Relaxed crystal structures

PbHf2GeO8 (I-42m), relaxed in r2SCAN:
{"group": "I-42m", "cell": {"a": 5.027, "c": 10.703}, "sites": [["Pb", "2a", 0, 0, 0], ["Hf", "4d", 0, 0.5, 0.25], ["Ge", "2b", 0, 0, 0.5], ["O", "8i", 0.1994, 0.1994, 0.1649], ["O", "8i", 0.2102, 0.2102, 0.4093]]}

PbHf2SiO8 (I-42m), relaxed in r2SCAN:
{"group": "I-42m", "cell": {"a": 4.984, "c": 10.625}, "sites": [["Pb", "2a", 0, 0, 0], ["Hf", "4d", 0, 0.5, 0.25], ["Si", "2b", 0, 0, 0.5], ["O", "8i", 0.1911, 0.1911, 0.1659], ["O", "8i", 0.1969, 0.1969, 0.4136]]}

Hf2SnSiO8 (I-42m), relaxed in r2SCAN:
{"group": "I-42m", "cell": {"a": 4.943, "c": 10.334}, "sites": [["Sn", "2a", 0, 0, 0], ["Hf", "4d", 0, 0.5, 0.25], ["Si", "2b", 0, 0, 0.5], ["O", "8i", 0.1874, 0.1874, 0.1603], ["O", "8i", 0.2007, 0.2007, 0.4135]]}

Ge3SiO8 (I-42m), relaxed in r2SCAN:
{"group": "I-42m", "cell": {"a": 4.195, "c": 15.673}, "sites": [["Ge", "2a", 0, 0, 0], ["Ge", "4d", 0, 0.5, 0.25], ["Si", "2b", 0, 0, 0.5], ["O", "8i", 0.2475, 0.2475, 0.1894], ["O", "8i", 0.2379, 0.2379, 0.4456]]}

HfSn2GeO8 (I-42m), relaxed in r2SCAN:
{"group": "I-42m", "cell": {"a": 4.941, "c": 10.701}, "sites": [["Hf", "2a", 0, 0, 0], ["Sn", "4d", 0, 0.5, 0.25], ["Ge", "2b", 0, 0, 0.5], ["O", "8i", 0.1984, 0.1984, 0.1638], ["O", "8i", 0.2195, 0.2195, 0.4168]]}

ThSn2GeO8 (I-42m), relaxed in r2SCAN:
{"group": "I-42m", "cell": {"a": 5.074, "c": 11.435}, "sites": [["Th", "2a", 0, 0, 0], ["Sn", "4d", 0, 0.5, 0.25], ["Ge", "2b", 0, 0, 0.5], ["O", "8i", 0.2045, 0.2045, 0.1744], ["O", "8i", 0.2057, 0.2057, 0.4151]]}

PbZr2GeO8 (I-42m), relaxed in r2SCAN:
{"group": "I-42m", "cell": {"a": 5.051, "c": 10.73}, "sites": [["Pb", "2a", 0, 0, 0], ["Zr", "4d", 0, 0.5, 0.25], ["Ge", "2b", 0, 0, 0.5], ["O", "8i", 0.1978, 0.1978, 0.1644], ["O", "8i", 0.2097, 0.2097, 0.4099]]}

PbZr2TiO8 (I-42m), relaxed in r2SCAN:
{"group": "I-42m", "cell": {"a": 5.082, "c": 10.691}, "sites": [["Pb", "2a", 0, 0, 0], ["Zr", "4d", 0, 0.5, 0.25], ["Ti", "2b", 0, 0, 0.5], ["O", "8i", 0.2109, 0.2109, 0.1617], ["O", "8i", 0.219, 0.219, 0.408]]}

PbZr3O8 (I-42m), relaxed in r2SCAN:
{"group": "I-42m", "cell": {"a": 5.143, "c": 10.653}, "sites": [["Zr", "2a", 0, 0, 0], ["Zr", "4d", 0, 0.5, 0.25], ["Pb", "2b", 0, 0, 0.5], ["O", "8i", 0.2284, 0.2284, 0.1571], ["O", "8i", 0.2474, 0.2474, 0.4018]]}
